Relaxed structures from a DFT study of P on Si's site next to interstitial H in HfSiO4 (I41/amd)

They can include metastable forms and reference structures, such as a clean host or a free molecule. Learned potentials proposed many of the starting structures, and made any amorphous part.

A periodic cell (HHf30O120PSi29, charge +2), relaxed in HSE06:
181
Lattice="9.8859 3.2953 8.9375 3.2953 -9.8859 -8.9375 -3.2953 9.8859 -8.9375" pbc="T T T"
O 0.004 1.219 -15.981
Si 0.008 0.009 -14.899
O 1.217 -3.291 -14.485
O 1.218 0.002 -13.82
Hf 3.292 -0.001 -13.406
Si -0.017 3.294 -13.402
O 3.298 -2.082 -12.995
O 3.287 2.088 -12.992
O -0.001 2.083 -12.324
O -0.009 4.507 -12.328
Si 3.291 -3.288 -11.913
Hf 0.01 0.003 -11.916
Si 3.297 3.296 -11.909
O 2.086 -0.004 -11.501
O 4.514 0.009 -11.509
O -2.095 6.598 -11.507
O 4.528 3.292 -10.851
O 2.077 -3.289 -10.84
O 4.506 -3.299 -10.841
O 2.089 3.295 -10.83
Si 3.269 -6.586 -10.448
Si 3.301 0.001 -10.429
Hf 0 3.296 -10.424
Hf 6.588 3.281 -10.366
O 6.593 1.209 -10.052
O 6.592 -1.216 -10.026
O -0.008 1.215 -9.997
O -0.012 5.375 -10.011
O 3.269 -7.8 -9.373
O 3.268 -5.378 -9.368
O 3.305 -1.212 -9.353
O 3.3 1.213 -9.352
O 3.284 5.369 -9.347
Si 6.598 0.001 -8.954
Hf 3.291 -3.295 -8.939
Hf 3.285 3.291 -8.932
Si -0.006 6.589 -8.938
O 1.204 -3.291 -8.524
O 5.376 -3.309 -8.524
O 1.205 3.3 -8.516
O 5.387 3.292 -8.523
O 7.799 3.297 -8.53
O 5.369 -6.589 -7.856
O 5.388 0.007 -7.875
O 7.808 0.007 -7.875
O -1.217 6.59 -7.859
O 1.206 6.585 -7.858
O 1.216 -0.004 -7.85
Hf 3.276 -6.587 -7.461
Hf 3.318 -0.005 -7.46
Si 6.587 -3.3 -7.449
Si -0.006 3.291 -7.441
Si 6.597 3.295 -7.436
Hf 3.286 6.587 -7.442
O 3.286 -4.51 -7.041
O 3.292 -2.082 -7.037
O 3.309 2.078 -7.034
O 9.891 2.092 -7.04
O 3.31 4.503 -7.033
O 6.607 -4.511 -6.365
O 6.592 -2.089 -6.371
O 0.023 2.078 -6.357
O 6.604 2.079 -6.371
O 6.598 4.509 -6.371
O 0.002 8.681 -6.373
O -0.006 4.495 -6.347
Si 3.283 -3.297 -5.964
Hf 6.598 0 -5.962
Si 3.343 3.29 -5.964
Hf -0.001 6.606 -5.965
Hf 6.584 6.59 -5.954
Hf 6.529 -6.594 -5.94
Hf 0.077 -0.014 -5.948
O 4.494 -6.587 -5.543
O 2.1 0.005 -5.54
O 4.519 -0.003 -5.55
O 8.679 -0.004 -5.547
O 2.079 6.576 -5.541
O 4.504 6.586 -5.544
O 8.666 6.589 -5.55
O 2.074 -3.291 -4.885
O 4.497 -3.303 -4.888
O 8.677 -3.264 -4.851
O 2.131 3.294 -4.875
O 4.537 3.289 -4.878
O 8.686 3.297 -4.884
O 2.085 9.884 -4.88
Hf 6.548 -3.29 -4.466
Si 3.319 -0.001 -4.463
Si 9.892 0.001 -4.473
Hf 0.143 3.334 -4.461
Hf 6.613 3.29 -4.471
Si 3.294 6.571 -4.469
O 6.591 -5.378 -4.053
O 6.591 -1.22 -4.054
O -0.01 1.235 -4.058
O 6.601 1.207 -4.056
O -0.01 5.379 -4.052
O 6.594 5.375 -4.055
O 6.585 7.803 -4.055
O 9.844 -5.406 -3.467
O 3.301 -1.213 -3.391
O 9.93 -1.249 -3.429
O 3.305 1.214 -3.389
O 9.884 1.196 -3.379
O 3.297 5.365 -3.385
O 3.291 7.787 -3.393
Hf 3.279 -3.297 -2.977
Si 6.596 -0.005 -2.981
Hf 3.334 3.289 -2.956
Si 6.59 6.588 -2.985
Hf 3.293 9.827 -2.997
Hf 9.831 -3.25 -2.915
O 5.365 -3.301 -2.569
O 7.788 -3.303 -2.551
O 11.956 -3.293 -2.619
O 1.218 3.307 -2.564
O 5.394 3.287 -2.565
O 7.819 3.288 -2.571
O 5.368 9.895 -2.57
O 1.201 0.011 -1.905
O 5.385 0 -1.9
O 7.813 -0.02 -1.907
O 5.378 6.587 -1.905
O 7.798 6.591 -1.9
Si 6.564 -3.304 -1.481
Hf 3.298 -0.004 -1.488
Hf 9.889 0.026 -1.474
Si 6.609 3.288 -1.503
Hf 3.289 6.577 -1.482
Si 6.581 9.894 -1.492
O 9.875 -4.501 -1.099
O 3.291 -2.083 -1.074
O 9.866 -2.086 -1.08
O 3.306 2.082 -1.066
O 9.871 2.09 -1.056
O 3.319 4.501 -1.059
O 6.576 -2.09 -0.411
O 6.602 2.083 -0.413
O 6.601 4.496 -0.42
O 6.587 8.681 -0.415
O 6.583 11.11 -0.419
Si 9.872 -3.299 0.006
Hf 0.011 0.01 -0.003
Hf 6.59 -0.019 -0.007
Si 3.296 3.288 0.017
Si 9.879 3.303 0.02
Hf 6.586 6.601 -0.039
O 2.087 0.008 0.411
O 4.514 0.01 0.417
O 8.667 0.004 0.416
O 4.509 6.6 0.414
O 8.655 6.576 0.436
O 8.661 -3.303 1.073
O 11.087 -3.3 1.069
O 4.502 3.28 1.112
O 8.674 3.307 1.125
Hf 6.578 3.276 1.423
Si 3.299 0.009 1.49
Si 9.879 0 1.493
Hf 6.591 9.912 1.484
O 6.587 -1.204 1.897
O 6.603 1.24 1.928
O 6.49 5.344 1.887
O 6.597 7.807 1.912
O 9.88 -1.212 2.567
O 3.297 1.22 2.571
O 9.873 1.217 2.57
Si 6.461 6.576 2.909
Si 6.59 0.002 2.977
O 5.406 3.278 3.482
O 7.754 3.411 3.503
H 7.955 5.355 3.878
O 7.805 6.322 3.936
O 7.799 -0.005 4.059
Hf 9.885 -0.005 4.471
P 6.563 3.3 4.481
O 9.879 2.103 4.871
O 6.602 2.124 5.453
Si 9.875 3.309 5.958
O 8.642 3.307 7.012

A periodic cell (HHf30O120PSi29), relaxed in HSE06:
181
Lattice="9.8859 3.2953 8.9375 3.2953 -9.8859 -8.9375 -3.2953 9.8859 -8.9375" pbc="T T T"
O 0.003 1.213 -15.969
Si 0.004 -0.001 -14.895
O 1.214 -3.302 -14.482
O 1.217 0.003 -13.818
Hf 3.3 -0.002 -13.403
Si -0.005 3.292 -13.407
O 3.293 -2.083 -12.99
O 3.331 2.092 -12.992
O -0.006 2.078 -12.332
O -0.006 4.506 -12.333
Si 3.294 -3.297 -11.917
Si 3.294 3.303 -11.909
O 2.085 0.006 -11.502
O 4.51 -0.002 -11.496
O -2.087 6.6 -11.505
O 2.083 -3.299 -10.84
O 4.508 -3.298 -10.842
O 2.075 3.279 -10.842
O 4.495 3.317 -10.823
Si 3.29 -6.592 -10.432
Si 3.295 0.002 -10.423
Hf -0.001 3.292 -10.428
Hf 6.591 3.298 -10.414
O 6.591 -1.222 -10.008
O -0.007 1.208 -10.011
O 6.591 1.2 -9.986
O 0 5.378 -10.015
O 3.304 -7.801 -9.352
O 3.284 -5.379 -9.356
O 3.291 -1.213 -9.35
O 3.287 5.38 -9.353
O 3.297 1.212 -9.345
Hf 3.291 -3.296 -8.938
Si 6.591 -0.013 -8.924
Hf 3.294 3.3 -8.936
Si 0.001 6.59 -8.938
O 1.213 -3.291 -8.521
O 5.374 -3.296 -8.526
O 1.212 3.3 -8.528
O 5.376 3.301 -8.513
O 7.807 3.302 -8.514
O 5.38 -6.59 -7.857
O 1.207 -0.003 -7.857
O 5.377 -0.017 -7.851
O 7.805 -0.016 -7.851
O -1.211 6.591 -7.861
O 1.213 6.596 -7.862
Hf 3.293 -6.593 -7.454
Si 0.002 3.301 -7.451
Hf 3.296 6.603 -7.45
Si 6.585 -3.294 -7.45
Hf 3.295 0 -7.446
Si 6.592 3.294 -7.444
O 3.293 -4.511 -7.035
O 3.293 -2.084 -7.035
O 3.291 2.084 -7.032
O 9.891 2.082 -7.031
O 3.292 4.513 -7.034
O 6.572 -4.505 -6.373
O 6.589 -2.085 -6.37
O 0.016 2.089 -6.375
O 6.592 2.079 -6.372
O -0.001 4.512 -6.374
O 6.593 4.505 -6.367
O -0.005 8.679 -6.37
Si 3.291 -3.296 -5.959
Hf 6.592 -0.003 -5.953
Si 3.295 3.3 -5.96
Hf 0 6.594 -5.959
Hf 6.59 6.589 -5.968
Hf 6.581 -6.575 -5.944
Hf 0.006 0.016 -5.947
O 8.672 6.59 -5.552
O 4.506 -6.598 -5.543
O 2.081 -0.006 -5.543
O 4.506 0.001 -5.542
O 8.675 -0.006 -5.54
O 2.083 6.592 -5.543
O 4.51 6.593 -5.549
O 2.076 -3.291 -4.885
O 4.501 -3.294 -4.881
O 8.673 -3.313 -4.896
O 2.085 3.301 -4.881
O 4.508 3.294 -4.886
O 8.678 3.289 -4.882
O 2.081 9.853 -4.873
Hf 6.584 -3.297 -4.471
Si 3.295 0 -4.466
Si 9.889 -0.021 -4.466
Hf 0.005 3.296 -4.472
Hf 6.591 3.296 -4.475
Si 3.297 6.586 -4.471
O 6.591 -1.214 -4.056
O 6.59 1.213 -4.056
O -0.002 5.377 -4.056
O 6.591 5.38 -4.06
O 6.592 7.805 -4.058
O 6.545 -5.37 -4.045
O 0.046 1.222 -4.046
O 9.886 -5.526 -3.493
O 3.294 -1.214 -3.392
O 9.888 -1.245 -3.402
O 3.293 1.213 -3.391
O 9.892 1.194 -3.39
O 3.299 5.373 -3.395
O 3.297 7.79 -3.383
Hf 9.886 -3.353 -3.027
Hf 3.294 -3.295 -2.979
Si 0.002 0.009 -2.972
Si 6.59 0 -2.982
Hf 3.294 3.293 -2.981
Hf 9.887 3.286 -2.98
Si 6.59 6.592 -2.984
Hf 3.295 9.855 -2.959
O 5.378 -3.284 -2.565
O 7.805 -3.315 -2.578
O 11.966 -3.316 -2.578
O 1.213 3.307 -2.564
O 5.377 3.301 -2.576
O 7.805 3.299 -2.576
O 5.375 9.887 -2.559
O 1.219 -0.014 -1.901
O 5.377 0 -1.908
O 7.805 -0.002 -1.91
O 5.378 6.592 -1.906
O 7.801 6.592 -1.906
Si 6.595 -3.297 -1.495
Hf 3.297 -0.002 -1.486
Hf 9.886 -0.018 -1.493
Si 6.591 3.298 -1.506
Hf 3.294 6.579 -1.488
Si 6.591 9.893 -1.488
O 9.884 -4.508 -1.124
O 3.293 -2.084 -1.076
O 9.888 -2.093 -1.093
O 3.301 2.082 -1.072
O 9.881 2.078 -1.075
O 3.301 4.504 -1.071
O 6.602 -2.085 -0.418
O 6.59 2.092 -0.43
O 6.59 4.509 -0.425
O 6.593 8.679 -0.414
O 6.588 11.102 -0.409
Si 9.885 -3.304 -0.023
Hf 0.002 0.002 0.002
Hf 6.592 -0.001 -0.007
Si 3.297 3.292 0.006
Si 9.882 3.29 0.003
Hf 6.59 6.604 -0.008
O 2.084 0.01 0.42
O 4.506 -0.007 0.409
O 8.677 -0.009 0.404
O 4.504 6.59 0.413
O 8.674 6.593 0.411
O 8.676 -3.311 1.06
O 11.096 -3.315 1.058
O 4.511 3.298 1.087
O 8.668 3.298 1.085
Si 3.3 0.006 1.492
Si 9.882 0.004 1.488
Hf 6.59 3.326 1.452
Hf 6.592 9.887 1.495
O 6.592 1.205 1.833
O 6.592 -1.199 1.907
O 6.59 5.394 1.859
O 6.591 7.806 1.904
O 9.89 -1.213 2.56
O 3.319 1.221 2.57
O 9.861 1.218 2.567
Si 6.591 0.033 2.979
Si 6.59 6.579 2.965
O 5.368 3.497 3.441
O 7.813 3.5 3.441
H 6.593 1.848 3.75
O 7.802 6.574 4.042
O 7.805 -0.034 4.064
P 6.591 3.08 4.389
Hf 9.881 -0.001 4.468
O 9.85 2.094 4.881
O 6.589 2.126 5.701
O 8.686 3.318 7.051

A periodic cell (HHf30O120PSi29, charge -2), relaxed in HSE06:
181
Lattice="9.8859 3.2953 8.9375 3.2953 -9.8859 -8.9375 -3.2953 9.8859 -8.9375" pbc="T T T"
O 0.001 1.215 -15.956
O 1.221 -3.293 -14.48
O 1.2 -0.029 -13.819
Hf 3.266 0.006 -13.405
Si 0.006 3.29 -13.42
O 3.297 -2.078 -12.985
O 3.063 2.028 -13.022
O 0.007 2.072 -12.347
O 0.009 4.503 -12.343
Si 3.433 3.232 -11.967
Si 3.291 -3.296 -11.918
O 2.071 -0.038 -11.488
O 4.499 0.035 -11.482
O -2.078 6.6 -11.507
O 4.51 -3.292 -10.85
O 2.149 3.287 -10.879
O 2.083 -3.298 -10.837
O 4.517 3.268 -10.731
Hf 0.074 3.291 -10.456
Si 3.294 -6.587 -10.431
Si 3.28 0 -10.411
Hf 6.63 3.29 -10.413
O 6.589 -1.227 -9.963
O 0.005 1.208 -10.025
O 0.007 5.375 -10.028
O 6.574 1.187 -9.902
O 3.289 -5.368 -9.362
O 3.293 5.36 -9.374
O 3.319 -7.785 -9.338
O 3.299 -1.222 -9.348
O 3.273 1.197 -9.323
Hf 3.283 -3.291 -8.94
Si 6.578 -0.032 -8.861
Hf 3.316 3.309 -8.936
Si -0.002 6.585 -8.947
O 1.211 -3.298 -8.506
O 5.373 -3.286 -8.54
O 1.223 3.289 -8.542
O 5.387 3.29 -8.473
O 7.824 3.293 -8.486
O 5.366 -6.58 -7.883
O 1.203 -0.009 -7.863
O -1.218 6.599 -7.873
O 1.198 6.583 -7.869
O 5.363 -0.041 -7.804
O 7.805 -0.031 -7.815
Si 6.586 -3.286 -7.466
Si 0.012 3.303 -7.464
Hf 3.299 6.695 -7.483
Hf 3.291 -6.584 -7.444
Hf 3.264 0.006 -7.426
Si 6.603 3.287 -7.422
O 3.278 -4.502 -7.042
O 3.279 -2.083 -7.034
O 3.292 2.069 -7.009
O 9.881 2.081 -7.028
O 3.292 4.507 -7.034
O 6.537 -4.5 -6.401
O 6.596 -2.088 -6.374
O 0.009 2.096 -6.381
O 0.005 4.514 -6.383
O -0.008 8.681 -6.365
O 6.601 2.07 -6.345
O 6.609 4.5 -6.345
Hf 6.605 -6.571 -5.999
Si 3.276 -3.294 -5.963
Si 3.297 3.309 -5.966
Si 9.875 3.29 -5.953
Hf 0.019 6.598 -5.966
Hf 6.574 6.591 -5.962
Hf 6.584 -0.015 -5.914
O 4.485 -6.563 -5.584
O 2.053 -0.008 -5.539
O 4.492 -0.01 -5.525
O 8.679 -0.004 -5.526
O 2.071 6.614 -5.531
O 4.52 6.612 -5.536
O 8.66 6.59 -5.538
O 2.062 -3.294 -4.886
O 4.492 -3.293 -4.896
O 8.677 -3.322 -4.927
O 2.085 3.306 -4.88
O 4.507 3.299 -4.878
O 8.668 3.286 -4.873
O 2.083 9.962 -4.862
Hf 6.593 -3.336 -4.494
Si 3.266 -0.003 -4.468
Si 9.897 -0.029 -4.457
Hf 0.001 3.298 -4.475
Hf 6.586 3.284 -4.45
Si 3.298 6.638 -4.479
O 6.6 -5.407 -4.09
O -0.006 5.379 -4.058
O 6.586 7.812 -4.061
O 6.592 -1.237 -4.048
O 0.011 1.224 -4.048
O 6.586 1.19 -4.038
O 6.591 5.376 -4.044
H 8.289 -7.081 -3.825
O 9.882 -5.451 -3.396
O 9.9 -1.251 -3.402
O 3.281 -1.22 -3.397
O 3.281 1.216 -3.403
O 9.895 1.192 -3.387
O 3.303 5.406 -3.408
O 3.307 7.832 -3.376
Hf 9.888 -3.409 -3.013
Hf 3.3 -3.298 -2.99
Si 0.005 0.019 -2.963
Si 6.591 -0.028 -2.955
Hf 3.289 3.302 -3.001
Hf 9.88 3.277 -2.973
Si 6.606 6.599 -2.983
Hf 3.313 9.901 -2.837
O 7.808 -3.371 -2.618
O 5.377 -3.349 -2.612
O 11.971 -3.309 -2.57
O 1.207 3.309 -2.574
O 5.371 3.271 -2.557
O 7.795 3.266 -2.561
O 5.395 9.818 -2.551
O 1.239 -0.006 -1.908
O 5.359 -0.02 -1.918
O 7.82 -0.024 -1.914
O 5.391 6.608 -1.907
O 7.827 6.606 -1.919
Si 6.595 -3.357 -1.543
Hf 3.313 0 -1.495
Hf 9.866 -0.025 -1.492
Si 6.585 3.251 -1.473
Hf 3.3 6.584 -1.507
Si 6.609 9.884 -1.483
O 9.909 -4.512 -1.076
O 3.298 -2.091 -1.087
O 9.88 -2.091 -1.079
O 3.25 2.086 -1.11
O 9.881 2.079 -1.077
O 3.266 4.513 -1.11
O 6.599 -2.107 -0.545
O 6.593 4.518 -0.455
O 6.593 2.067 -0.379
O 6.612 8.682 -0.402
O 6.579 11.103 -0.418
Si 9.894 -3.296 -0.006
Hf 0.014 0.013 0.005
Si 3.266 3.296 -0.039
Si 9.885 3.293 -0.003
Hf 6.621 6.606 -0.025
Hf 6.59 -0.114 0.116
O 2.08 -0.002 0.427
O 4.488 0.009 0.392
O 8.687 0.027 0.407
O 4.513 6.584 0.406
O 8.698 6.61 0.388
O 4.492 3.298 0.991
O 8.693 -3.315 1.074
O 11.105 -3.289 1.075
O 8.671 3.316 1.069
Si 3.307 0 1.489
Si 9.873 0.011 1.499
Hf 6.579 3.385 1.464
Hf 6.595 9.892 1.506
O 6.59 -1.282 1.735
O 6.666 5.45 1.818
O 6.545 1.22 1.934
O 6.602 7.833 1.911
O 3.327 1.223 2.55
O 9.866 -1.197 2.581
O 9.867 1.223 2.579
Hf 9.79 3.314 2.998
Si 6.608 6.598 2.959
O 5.37 3.586 3.163
O 7.763 3.351 3.402
P 6.503 1.011 3.477
O 7.813 6.577 4.041
O 7.731 0.191 4.06
Hf 9.862 0.018 4.465
Si 6.374 3.071 4.476
O 9.865 2.088 4.913
O 6.916 2.057 5.803
O 8.736 3.383 7.106

A periodic cell (HHf30O120PSi29, charge +2), relaxed in DD-r2SCAN (26.9% exact exchange):
181
Lattice="9.8282 3.2761 8.9057 3.2761 -9.8282 -8.9057 -3.2761 9.8282 -8.9057" pbc="T T T"
O 0.003 1.215 -15.919
Si 0.007 0.01 -14.846
O 1.21 -3.269 -14.43
O 1.211 0.004 -13.775
Hf 3.272 0.001 -13.357
Si -0.018 3.277 -13.354
O 3.277 -2.066 -12.945
O 3.268 2.076 -12.942
O -0.002 2.07 -12.284
O -0.011 4.484 -12.288
Si 3.271 -3.266 -11.87
Hf 0.008 0.004 -11.873
Si 3.276 3.278 -11.867
O 2.07 -0.002 -11.455
O 4.488 0.011 -11.463
O -2.082 6.562 -11.462
O 2.062 -3.268 -10.805
O 4.48 -3.279 -10.807
O 2.074 3.278 -10.795
O 4.503 3.275 -10.817
Si 3.249 -6.546 -10.41
Si 3.28 0.003 -10.391
Hf -0.001 3.278 -10.387
Hf 6.548 3.264 -10.329
O 6.552 -1.209 -9.986
O -0.01 1.212 -9.957
O 6.553 1.204 -10.011
O -0.013 5.343 -9.971
O 3.249 -7.754 -9.343
O 3.247 -5.343 -9.338
O 3.284 -1.205 -9.323
O 3.279 1.21 -9.322
O 3.263 5.337 -9.318
Hf 3.27 -3.275 -8.907
Si 6.558 0.002 -8.921
Hf 3.265 3.273 -8.899
Si -0.007 6.552 -8.905
O 1.197 -3.271 -8.489
O 5.342 -3.288 -8.489
O 1.198 3.282 -8.481
O 5.352 3.274 -8.488
O 7.754 3.279 -8.495
O 5.354 0.009 -7.85
O 7.763 0.008 -7.851
O 5.335 -6.548 -7.831
O 1.209 -0.002 -7.825
O 1.199 6.547 -7.833
O -1.213 6.553 -7.835
Hf 3.256 -6.547 -7.433
Si 6.547 -3.279 -7.422
Hf 3.296 -0.004 -7.432
Si -0.008 3.273 -7.414
Si 6.557 3.277 -7.409
Hf 3.266 6.55 -7.415
O 3.265 -4.483 -7.012
O 3.271 -2.067 -7.007
O 3.288 2.065 -7.004
O 9.831 2.08 -7.011
O 3.289 4.48 -7.003
O 6.553 -2.074 -6.352
O 6.564 2.067 -6.352
O 6.557 4.486 -6.352
O 0.001 8.63 -6.354
O 6.569 -4.485 -6.346
O 0.017 2.065 -6.337
O -0.009 4.472 -6.328
Hf 6.492 -6.554 -5.919
Si 3.262 -3.276 -5.942
Hf 0.07 -0.013 -5.927
Hf 6.558 0.001 -5.941
Si 3.321 3.272 -5.942
Hf -0.003 6.57 -5.944
Hf 6.545 6.553 -5.933
O 4.469 -6.547 -5.519
O 2.083 0.007 -5.515
O 4.492 -0.002 -5.526
O 8.625 -0.003 -5.523
O 2.063 6.538 -5.517
O 4.477 6.549 -5.52
O 8.613 6.552 -5.526
O 2.058 -3.27 -4.871
O 4.471 -3.282 -4.874
O 2.115 3.276 -4.862
O 4.511 3.272 -4.864
O 8.632 3.279 -4.87
O 2.07 9.829 -4.867
O 8.624 -3.244 -4.835
Si 9.833 0.003 -4.457
Hf 6.573 3.273 -4.454
Si 3.273 6.534 -4.452
Hf 6.51 -3.269 -4.45
Si 3.297 0.001 -4.447
Hf 0.138 3.317 -4.444
O 6.552 -5.343 -4.034
O 6.551 -1.213 -4.036
O -0.016 1.231 -4.04
O 6.561 1.203 -4.037
O -0.013 5.348 -4.033
O 6.554 5.343 -4.037
O 6.545 7.761 -4.036
O 9.789 -5.371 -3.462
O 3.28 -1.206 -3.383
O 9.872 -1.242 -3.422
O 3.283 1.21 -3.381
O 9.824 1.193 -3.371
O 3.276 5.334 -3.377
O 3.271 7.746 -3.384
Hf 3.258 -3.277 -2.966
Si 6.556 -0.003 -2.97
Si 6.55 6.551 -2.974
Hf 3.272 9.774 -2.985
Hf 9.774 -3.232 -2.906
Hf 3.313 3.271 -2.946
O 5.331 -3.281 -2.556
O 11.883 -3.273 -2.605
O 1.211 3.29 -2.551
O 5.359 3.269 -2.551
O 7.773 3.271 -2.557
O 5.333 9.84 -2.556
O 7.742 -3.283 -2.538
O 1.193 0.013 -1.902
O 5.351 0.002 -1.897
O 7.767 -0.019 -1.904
O 5.343 6.55 -1.901
O 7.753 6.553 -1.897
Si 6.524 -3.284 -1.475
Hf 3.277 -0.003 -1.483
Hf 9.829 0.026 -1.469
Si 6.569 3.271 -1.496
Hf 3.269 6.541 -1.477
Si 6.541 9.838 -1.486
O 9.817 -4.475 -1.092
O 3.271 -2.068 -1.066
O 9.808 -2.071 -1.073
O 3.285 2.07 -1.058
O 3.298 4.478 -1.051
O 9.812 2.077 -1.048
O 6.536 -2.075 -0.413
O 6.563 2.07 -0.414
O 6.56 4.473 -0.421
O 6.546 8.63 -0.417
O 6.543 11.049 -0.421
Si 9.813 -3.278 0.006
Hf 0.009 0.011 -0.002
Hf 6.55 -0.017 -0.007
Si 3.275 3.271 0.017
Si 9.82 3.286 0.02
Hf 6.546 6.563 -0.038
O 2.071 0.009 0.414
O 4.488 0.012 0.42
O 8.614 0.005 0.419
O 8.601 6.539 0.438
O 4.484 6.563 0.418
O 8.607 -3.283 1.065
O 11.023 -3.279 1.061
O 4.476 3.263 1.105
O 8.621 3.29 1.117
Hf 6.539 3.258 1.419
Si 3.278 0.01 1.485
Si 9.82 0.001 1.488
Hf 6.551 9.855 1.479
O 6.547 -1.197 1.895
O 6.563 1.236 1.926
O 6.455 5.313 1.888
O 6.558 7.765 1.911
O 9.821 -1.205 2.554
O 3.277 1.217 2.558
O 9.813 1.213 2.557
Si 6.424 6.54 2.901
Si 6.551 0.002 2.967
O 5.372 3.26 3.473
O 7.709 3.384 3.493
H 7.914 5.331 3.869
O 7.761 6.291 3.923
O 7.753 -0.003 4.041
Hf 9.826 -0.004 4.456
P 6.524 3.28 4.464
O 9.819 2.09 4.858
O 6.561 2.11 5.431
Si 9.816 3.291 5.937
O 8.588 3.289 6.982

A periodic cell (HHf30O120PSi29), relaxed in DD-r2SCAN (26.9% exact exchange):
181
Lattice="9.8282 3.2761 8.9057 3.2761 -9.8282 -8.9057 -3.2761 9.8282 -8.9057" pbc="T T T"
O 0.003 1.209 -15.907
Si 0.004 0.001 -14.84
O 1.209 -3.281 -14.424
O 1.212 0.005 -13.772
Hf 3.281 0 -13.354
Si -0.005 3.274 -13.358
O 3.274 -2.067 -12.938
O 3.313 2.08 -12.94
O -0.006 2.065 -12.29
O -0.006 4.483 -12.291
Si 3.275 -3.276 -11.873
Si 3.275 3.285 -11.865
O 2.071 0.008 -11.456
O -2.073 6.564 -11.459
O 4.486 0 -11.449
O 2.069 -3.278 -10.804
O 4.483 -3.277 -10.806
O 2.061 3.261 -10.806
O 4.471 3.3 -10.787
Si 3.27 -6.551 -10.394
Si 3.275 0.004 -10.384
Hf -0.002 3.274 -10.389
Hf 6.552 3.28 -10.374
O 6.552 -1.215 -9.968
O -0.007 1.204 -9.969
O -0.001 5.347 -9.974
O 6.552 1.198 -9.944
O 3.284 -7.755 -9.321
O 3.264 -5.344 -9.325
O 3.272 -1.206 -9.32
O 3.278 1.208 -9.314
O 3.267 5.348 -9.322
Hf 3.278 -9.825 -8.902
Hf 3.272 -3.275 -8.905
Si 6.552 -0.011 -8.891
Hf 3.275 3.282 -8.902
Si 0 6.553 -8.905
O 1.207 -3.27 -8.485
O 5.341 -3.275 -8.49
O 1.206 3.283 -8.492
O 5.343 3.284 -8.477
O 7.763 3.285 -8.477
O 5.347 -6.55 -7.832
O 1.202 -0.001 -7.832
O 5.343 -0.015 -7.826
O 7.76 -0.014 -7.826
O -1.206 6.554 -7.836
O 1.208 6.559 -7.836
Hf 3.273 -6.553 -7.425
Si 6.547 -3.273 -7.422
Hf 3.275 0.001 -7.418
Si 0.002 3.284 -7.423
Si 6.553 3.276 -7.415
Hf 3.277 6.566 -7.422
O 3.274 -4.484 -7.004
O 3.274 -2.069 -7.004
O 3.271 2.071 -7.001
O 9.833 2.069 -7.001
O 3.273 4.49 -7.004
O 6.533 -4.479 -6.353
O 0.017 2.077 -6.354
O 6.554 2.066 -6.352
O -0.001 4.489 -6.354
O 6.55 -2.07 -6.35
O 6.554 4.482 -6.346
O -0.005 8.628 -6.349
Hf 6.543 -6.536 -5.921
Si 3.271 -3.275 -5.937
Hf 0.006 0.018 -5.924
Hf 6.553 -0.002 -5.931
Si 3.275 3.282 -5.937
Hf 0 6.557 -5.936
Hf 6.552 6.553 -5.945
O 4.481 -6.559 -5.517
O 2.067 -0.005 -5.517
O 4.481 0.003 -5.517
O 8.622 -0.004 -5.515
O 2.069 6.555 -5.518
O 4.485 6.556 -5.523
O 8.619 6.553 -5.526
O 2.062 -3.27 -4.871
O 4.476 -3.273 -4.866
O 8.62 -3.293 -4.881
O 2.071 3.284 -4.866
O 4.483 3.276 -4.871
O 8.625 3.27 -4.867
O 2.068 9.799 -4.859
Hf 6.546 -3.276 -4.454
Hf 0.004 3.279 -4.455
Hf 6.553 3.278 -4.457
Si 3.278 6.55 -4.453
Si 3.275 0.001 -4.448
Si 9.831 -0.02 -4.448
O 6.506 -5.336 -4.025
O 6.552 -1.207 -4.036
O 0.047 1.218 -4.026
O 6.551 1.209 -4.036
O -0.002 5.346 -4.036
O 6.552 5.349 -4.039
O 6.553 7.763 -4.038
O 9.828 -5.487 -3.483
O 3.275 -1.207 -3.383
O 9.83 -1.239 -3.392
O 3.273 1.209 -3.382
O 9.834 1.19 -3.38
O 3.279 5.342 -3.385
O 3.277 7.749 -3.374
Hf 3.275 -3.275 -2.967
Hf 9.828 -3.335 -3.015
Si 0.001 0.011 -2.96
Si 6.552 0.001 -2.97
Hf 3.274 3.276 -2.969
Hf 9.829 3.268 -2.967
Si 6.551 6.555 -2.971
Hf 3.276 9.801 -2.947
O 5.344 -3.263 -2.551
O 7.762 -3.294 -2.563
O 11.894 -3.295 -2.563
O 5.344 3.284 -2.561
O 7.76 3.282 -2.561
O 1.207 3.29 -2.549
O 5.341 9.831 -2.545
O 1.213 -0.013 -1.897
O 5.344 0.002 -1.903
O 7.761 0 -1.906
O 5.344 6.555 -1.902
O 7.757 6.555 -1.902
Si 6.556 -3.277 -1.488
Hf 3.277 -0.001 -1.479
Hf 9.828 -0.017 -1.486
Si 6.552 3.281 -1.499
Hf 3.274 6.543 -1.482
Si 6.552 9.837 -1.481
O 9.826 -4.482 -1.113
O 3.273 -2.068 -1.067
O 9.83 -2.077 -1.083
O 3.282 2.07 -1.062
O 9.823 2.066 -1.065
O 3.282 4.481 -1.061
O 6.563 -2.069 -0.419
O 6.552 2.08 -0.431
O 6.551 4.485 -0.425
O 6.555 8.628 -0.415
O 6.549 11.04 -0.41
Si 9.827 -3.283 -0.021
Hf 6.554 0.001 -0.006
Si 3.278 3.275 0.007
Si 9.824 3.272 0.004
Hf 6.551 6.567 -0.006
O 2.07 0.012 0.424
O 4.481 -0.005 0.413
O 8.625 -0.008 0.408
O 4.479 6.554 0.417
O 8.621 6.556 0.415
O 8.623 -3.29 1.054
O 11.033 -3.294 1.053
O 4.486 3.281 1.081
O 8.616 3.28 1.079
Hf 6.552 3.308 1.449
Si 3.281 0.008 1.488
Si 9.824 0.005 1.484
Hf 6.553 9.831 1.492
O 6.553 1.2 1.831
O 6.553 -1.194 1.906
O 6.55 5.362 1.857
O 6.552 7.763 1.903
O 9.832 -1.205 2.549
O 3.3 1.217 2.558
O 9.803 1.215 2.555
Si 6.552 0.033 2.969
Si 6.551 6.541 2.955
O 5.335 3.478 3.437
O 7.769 3.486 3.436
H 6.56 1.845 3.739
O 7.761 -0.031 4.046
O 7.759 6.536 4.024
P 6.553 3.066 4.375
Hf 9.823 0.001 4.454
O 9.79 2.082 4.87
O 6.549 2.117 5.678
O 8.632 3.301 7.023
